Relaxed structures from a DFT study of the (22-41) twin boundary in WC-type TaN

They can include metastable forms and reference structures, such as a clean host or a free molecule. Learned potentials proposed many of the starting structures, and made any amorphous part.

One form of the boundary (36 N and 36 Ta atoms), relaxed in r2SCAN:
72
Lattice="5.0862 0 0 -2.5431 5.9534 0 0 0 26.7387" pbc="T T T"
Ta 2.871 4.078 0.265
N 1.169 2.686 0.594
Ta 2.881 1.273 0.953
N -1.366 5.815 1.34
Ta 0.338 4.446 1.706
N 3.71 3.072 2.024
Ta 0.335 1.641 2.367
N 3.748 0.267 2.684
Ta 2.832 4.827 3.133
N 1.197 3.342 3.365
Ta 2.841 1.999 3.785
N 1.179 0.669 4.134
N -1.42 3.751 4.734
Ta 0.201 2.45 5.148
N 3.696 1.116 5.496
Ta -0.097 5.432 5.453
Ta 2.403 3.628 6.447
N -1.262 5.136 7.027
Ta 4.683 0.472 7.178
N 1.282 2.008 7.466
Ta -0.294 3.357 7.969
N 1.375 4.711 8.309
Ta 2.2 0.196 8.617
N 3.923 1.567 8.949
Ta 2.213 2.967 9.327
N -1.178 4.378 9.723
Ta 2.212 5.762 10.064
N 1.362 1.213 10.406
Ta -0.328 2.603 10.777
N 1.368 3.997 11.128
Ta -0.333 5.402 11.481
N 3.907 0.848 11.837
Ta 2.216 2.242 12.197
N -1.177 3.636 12.548
Ta 2.213 5.039 12.902
N 1.37 0.488 13.259
Ta -0.328 1.876 13.634
N 1.374 3.267 13.963
Ta -0.338 4.681 14.323
N 3.909 0.139 14.709
Ta 2.205 1.508 15.076
N -1.167 2.881 15.393
Ta 2.208 4.313 15.736
N -1.205 5.687 16.053
Ta -0.289 1.126 16.503
N 1.346 2.612 16.735
Ta -0.298 3.955 17.154
N 1.364 5.285 17.504
N 3.964 2.202 18.104
Ta 2.342 3.504 18.518
Ta 2.64 0.521 18.822
N -1.153 4.837 18.865
Ta 0.14 2.325 19.816
N 3.805 0.818 20.396
Ta -2.14 5.481 20.547
N 1.261 3.945 20.835
Ta 2.837 2.597 21.338
N 1.168 1.242 21.679
Ta 0.343 5.757 21.986
N -1.38 4.386 22.319
Ta 0.33 2.987 22.696
N 3.721 1.575 23.092
Ta 0.332 0.191 23.433
N 1.181 4.741 23.775
Ta 2.871 3.351 24.146
N 1.175 1.956 24.497
Ta 2.877 0.551 24.851
N -1.364 5.105 25.207
Ta 0.327 3.711 25.566
N 3.72 2.318 25.918
Ta 0.33 0.915 26.271
N 1.173 5.465 26.628

One form of the boundary (34 N and 34 Ta atoms), relaxed in r2SCAN:
68
Lattice="5.0862 0 0 -2.5431 5.9534 0 0 0 24.892" pbc="T T T"
Ta 0.207 3.643 0.174
N 3.6 2.243 0.532
Ta 0.21 0.846 0.88
N 1.057 5.404 1.236
Ta 2.75 4 1.588
N 1.053 2.602 1.964
Ta 2.751 1.211 2.302
N -1.49 5.788 2.643
Ta 0.216 4.362 3.024
N 3.591 2.96 3.412
Ta 0.234 1.597 3.761
N 3.594 0.177 4.078
Ta 2.728 4.767 4.394
N 1.184 3.373 4.865
Ta 2.733 1.81 5.169
N 1.051 0.559 5.404
Ta 0.038 4.954 5.864
N -1.024 2.441 6.63
Ta 2.405 3.744 7.04
Ta -0.142 0.62 7.422
N -1.129 5.062 7.525
N 1.467 2.036 8.057
Ta -0.188 3.374 8.376
N 1.488 4.832 8.728
Ta 2.33 0.265 9.016
N 4.031 1.611 9.384
Ta 2.331 3.032 9.794
N -1.045 4.444 10.153
Ta 2.338 5.837 10.455
N 1.494 1.266 10.834
Ta -0.207 2.669 11.199
N 1.49 4.08 11.558
Ta -0.207 5.47 11.896
N 4.03 0.909 12.258
Ta 2.336 2.31 12.62
N -1.057 3.711 12.978
Ta 2.334 5.107 13.327
N 1.486 0.55 13.682
Ta -0.207 1.953 14.034
N 1.49 3.352 14.41
Ta -0.208 4.742 14.748
N 4.033 0.166 15.089
Ta 2.327 1.591 15.47
N -1.048 2.993 15.858
Ta 2.309 4.356 16.207
N -1.05 5.776 16.524
Ta -0.185 1.186 16.84
N 1.359 2.581 17.311
Ta -0.19 4.143 17.615
N 1.492 5.395 17.85
Ta 2.505 0.999 18.31
N 3.568 3.513 19.076
Ta 0.138 2.21 19.486
Ta 2.685 5.333 19.868
N 3.672 0.891 19.971
N 1.076 3.917 20.503
Ta 2.731 2.579 20.822
N 1.055 1.121 21.174
Ta 0.214 5.689 21.462
N -1.488 4.342 21.83
Ta 0.212 2.921 22.24
N 3.588 1.509 22.599
Ta 0.206 0.116 22.901
N 1.049 4.687 23.28
Ta 2.75 3.285 23.645
N 1.053 1.874 24.004
Ta 2.75 0.483 24.342
N -1.487 5.044 24.704

One form of the boundary (34 N and 34 Ta atoms), relaxed in r2SCAN:
68
Lattice="5.0862 0 0 -2.5431 5.9534 0 0 0 26.0816" pbc="T T T"
Ta 1.484 3.734 0.212
N -0.217 2.352 0.591
Ta 1.483 0.949 0.96
N 2.33 5.5 1.296
Ta -1.063 4.097 1.648
N 2.331 2.704 2.011
Ta 4.027 1.312 2.381
N -0.224 5.871 2.701
Ta 1.494 4.466 3.075
N -0.215 3.045 3.48
Ta 1.49 1.689 3.832
N 4.869 0.28 4.119
Ta -1.066 4.814 4.477
N 2.386 3.516 4.786
N 2.441 0.534 5.314
Ta 3.969 1.987 5.335
Ta 1.444 5.104 5.886
Ta 1.319 0.958 6.947
N 3.051 2.296 7.291
Ta -0.777 3.742 7.874
N -2.209 5.23 7.901
Ta 3.736 0.58 8.387
N 0.365 1.948 8.652
N 0.29 4.783 9.412
Ta 1.105 0.116 9.757
N 2.721 1.484 10.156
Ta 1.119 2.961 10.362
N 2.72 4.362 10.861
Ta 1.062 5.732 11.173
N 0.221 1.219 11.48
Ta 3.589 2.587 11.815
N 0.21 3.951 12.177
Ta -1.491 5.365 12.579
N 2.762 0.832 12.929
Ta 1.06 2.22 13.253
N 2.76 3.601 13.632
Ta 1.06 5.005 14.001
N 0.213 0.453 14.337
Ta 3.606 1.856 14.689
N 0.212 3.25 15.052
Ta -1.484 4.642 15.422
N 2.767 0.083 15.742
Ta 1.049 1.487 16.116
N 2.758 2.909 16.521
Ta 1.053 4.265 16.873
N -2.325 5.674 17.16
Ta 3.609 1.139 17.517
N 0.158 2.437 17.827
Ta -1.426 3.967 18.375
N 0.102 5.419 18.355
Ta 1.1 0.849 18.927
Ta 1.225 4.996 19.988
N -0.508 3.657 20.332
N 4.752 0.723 20.942
Ta 3.32 2.211 20.915
Ta -1.193 5.373 21.428
N 2.178 4.006 21.692
N 2.253 1.171 22.453
Ta 1.438 5.837 22.797
N -0.178 4.47 23.196
Ta 1.424 2.993 23.403
N -0.177 1.592 23.902
Ta 1.481 0.221 24.214
N 2.322 4.734 24.521
Ta -1.046 3.367 24.856
N 2.333 2.003 25.218
Ta 4.034 0.589 25.62
N -0.219 5.121 25.97

One form of the boundary (68 N and 68 Ta atoms), relaxed in r2SCAN:
136
Lattice="7.6293 5.9534 0 -2.5431 5.9534 0 0 0 26.0416" pbc="T T T"
Ta 2.803 2.41 0.114
Ta 5.332 8.375 0.136
N 1.095 1.002 0.511
N 3.634 6.957 0.498
Ta 0.272 5.581 0.868
Ta 5.328 5.583 0.864
N -1.453 4.219 1.208
N 3.636 4.19 1.189
Ta 2.795 8.73 1.535
Ta 0.256 2.783 1.553
N 1.151 7.346 1.817
N 6.157 7.318 1.946
Ta 2.755 5.926 2.294
Ta -2.293 5.981 2.35
N 1.151 4.466 2.54
N 3.619 10.551 2.636
Ta 2.802 3.067 2.933
Ta 5.315 9.129 2.974
N 1.068 1.822 3.283
N 3.639 7.732 3.267
Ta 5.232 6.319 3.731
N 3.657 4.839 3.944
N -1.486 4.911 4.022
Ta 0.229 3.573 4.334
Ta 2.719 9.418 4.376
N 1.037 8.15 4.732
N 6.142 8.187 4.668
Ta -0.611 6.666 4.849
N 1.015 5.346 5.448
N 6.094 5.287 5.416
Ta 2.65 3.856 5.782
Ta 5.24 9.793 5.791
Ta 6.999 6.982 6.1
Ta 2.043 6.956 6.254
N 4.035 9.499 7.344
N 1.481 3.528 7.37
Ta -0.135 4.84 7.388
Ta 4.932 4.874 7.361
N 1.357 6.355 7.996
N 6.459 6.373 7.958
Ta -0.247 7.744 8.13
Ta 4.846 7.76 8.157
N -1.106 3.279 8.631
N 3.984 3.279 8.61
Ta 2.334 4.625 8.894
Ta 4.864 10.576 8.895
N -1.098 6.014 9.184
N 4.006 6.014 9.201
Ta -0.268 1.482 9.565
Ta 2.283 7.436 9.556
N 1.444 2.859 9.975
N 3.998 8.817 9.964
Ta -0.246 4.259 10.314
Ta 4.843 4.263 10.304
N 1.458 5.672 10.67
N 6.547 5.671 10.675
Ta -0.249 7.055 11.005
Ta 4.843 7.055 11.009
N 1.448 8.449 11.375
N 6.544 8.449 11.39
Ta 2.294 3.899 11.729
Ta 4.844 9.85 11.74
N -1.092 5.303 12.096
N 3.996 5.31 12.08
Ta 2.302 6.696 12.438
Ta -0.248 0.733 12.457
N 1.446 2.121 12.801
N 3.997 8.082 12.789
Ta 2.283 9.497 13.135
Ta -0.246 3.532 13.157
N 1.453 4.95 13.519
N 3.991 10.904 13.532
Ta -0.242 6.323 13.885
Ta 4.815 6.326 13.888
N 1.45 7.717 14.209
N 6.539 7.688 14.229
Ta 2.291 3.177 14.555
Ta 4.83 9.124 14.573
N 3.935 4.56 14.837
N -1.07 4.589 14.967
Ta 2.331 5.981 15.315
Ta 7.379 5.925 15.371
N 3.935 7.44 15.561
N 1.467 1.355 15.657
Ta -0.229 2.778 15.995
Ta 2.284 8.84 15.954
N 1.447 4.175 16.288
N 4.018 10.085 16.304
Ta -0.146 5.588 16.751
N 6.572 6.996 17.042
N 1.429 7.068 16.965
Ta 2.367 2.488 17.396
Ta 4.857 8.334 17.355
N -1.056 3.72 17.688
N 4.049 3.757 17.753
Ta 5.698 5.24 17.87
N -1.008 6.62 18.437
N 4.071 6.561 18.469
Ta -0.154 2.114 18.812
Ta 2.436 8.051 18.803
Ta -1.913 4.925 19.121
Ta 3.043 4.951 19.274
N 1.051 2.408 20.364
Ta 0.154 7.033 20.382
Ta 5.221 7.067 20.409
N 3.605 8.378 20.391
N -1.373 5.534 20.979
N 3.729 5.552 21.017
Ta 0.24 4.147 21.178
Ta 5.333 4.163 21.151
N 1.102 8.628 21.631
N 6.192 8.628 21.652
Ta 0.222 1.33 21.916
Ta 2.752 7.282 21.914
N 1.08 5.893 22.222
N 6.185 5.893 22.204
Ta 2.803 4.471 22.576
Ta 5.354 10.425 22.586
N 1.088 3.09 22.985
N 3.642 9.048 22.996
Ta 0.243 7.644 23.324
Ta 5.332 7.648 23.334
N -1.461 6.236 23.696
N 3.628 6.235 23.691
Ta 0.243 4.852 24.03
Ta 5.335 4.851 24.026
N -1.457 3.458 24.411
N 3.638 3.457 24.396
Ta 0.242 2.056 24.76
Ta 2.792 8.008 24.75
N 1.09 6.597 25.1
N 6.178 6.604 25.117
Ta 2.784 5.211 25.459
Ta 5.335 11.174 25.478
N 1.089 3.825 25.809
N 3.64 9.786 25.822

The cleaved cell (34 N and 34 Ta atoms, net moment 2.1 μB), relaxed in r2SCAN:
68
Lattice="5.0862 0 0 -2.5431 5.9534 0 0 0 37.892" pbc="T T F"
N 4.067 2.331 7.013
Ta 2.594 3.543 7.269
N -1.204 5.098 7.7
Ta -0.179 0.582 7.909
N 1.456 2.063 8.335
Ta -0.191 3.402 8.641
N 1.463 4.828 8.944
Ta 2.305 0.246 9.292
N 4.042 1.639 9.707
Ta 2.328 3.042 10.06
N -1.049 4.45 10.423
Ta 2.324 5.844 10.75
N 1.487 1.28 11.119
Ta -0.205 2.68 11.481
N 1.484 4.084 11.833
Ta -0.213 5.479 12.178
N 4.024 0.919 12.541
Ta 2.332 2.318 12.901
N -1.063 3.72 13.256
Ta 2.33 5.115 13.61
N 1.483 0.559 13.961
Ta -0.209 1.962 14.317
N 1.488 3.36 14.689
Ta -0.21 4.752 15.028
N 4.032 0.175 15.37
Ta 2.328 1.601 15.753
N -1.048 3.003 16.137
Ta 2.31 4.367 16.486
N -1.051 5.785 16.801
Ta -0.182 1.196 17.122
N 1.363 2.59 17.59
Ta -0.191 4.154 17.898
N 1.495 5.404 18.13
Ta 2.509 1.005 18.593
N 3.574 3.523 19.361
Ta 0.143 2.22 19.769
Ta 2.693 5.343 20.155
N 3.678 0.9 20.253
N 1.083 3.926 20.785
Ta 2.736 2.588 21.105
N 1.06 1.13 21.456
Ta 0.219 5.698 21.745
N -1.483 4.353 22.112
Ta 0.218 2.93 22.523
N 3.593 1.517 22.881
Ta 0.211 0.125 23.186
N 1.054 4.697 23.561
Ta 2.754 3.293 23.926
N 1.058 1.88 24.286
Ta 2.753 0.493 24.627
N -1.481 5.055 24.985
Ta 0.212 3.649 25.342
N 3.604 2.249 25.707
Ta 0.212 0.856 26.064
N 1.06 5.419 26.413
Ta 2.759 4.011 26.758
N 1.058 2.61 27.128
Ta 2.757 1.223 27.489
N -1.492 5.778 27.816
Ta 0.229 4.369 28.169
N 3.604 2.985 28.558
Ta 0.213 1.593 28.974
N 3.596 0.185 29.287
Ta 2.769 4.75 29.598
N 1.135 3.396 29.944
Ta 2.683 1.907 30.288
N 1.186 0.494 30.553
Ta 0.071 5.016 30.879
